Relaxed surfaces of AlTiFe2 (Fm-3m)

Miller indices refer to the conventional cell with roughly a = 5.8 Å. A slab's termination, or an adsorbate's site, needn't be the most stable one. Unless it was free, the lattice is the bulk crystal's, which may come from another functional.

A (100) slab with N added as an adsorbate (Al6Fe12NTi6, net moment 10.8 μB), relaxed in RPBE with the first 12 atoms held:
25
Lattice="4.1533 4.1533 0 -4.1533 4.1533 0 0 0 22.042" pbc="T T F"
Fe 0 2.077 5.961
Fe -2.077 4.153 5.961
Fe 2.077 4.153 5.961
Fe 0 6.23 5.961
Al 0 0 7.599
Ti -2.077 2.077 7.627
Ti 2.077 2.077 7.627
Al 0 4.153 7.599
Fe 0 2.077 9.037
Fe -2.077 4.153 9.037
Fe 2.077 4.153 9.037
Fe 0 6.23 9.037
Al 2.077 2.1 10.532
Ti 0.017 4.153 10.496
Ti 4.137 4.153 10.496
Al 2.077 6.206 10.532
Fe -2.077 4.153 11.92
Fe 0 2.077 12.05
Fe 0 6.23 12.05
Fe 2.077 4.153 12.081
Ti -2.077 2.183 13.421
Al -4.112 4.153 13.383
Al -0.042 4.153 13.383
Ti -2.077 6.123 13.421
N -2.077 4.153 13.967
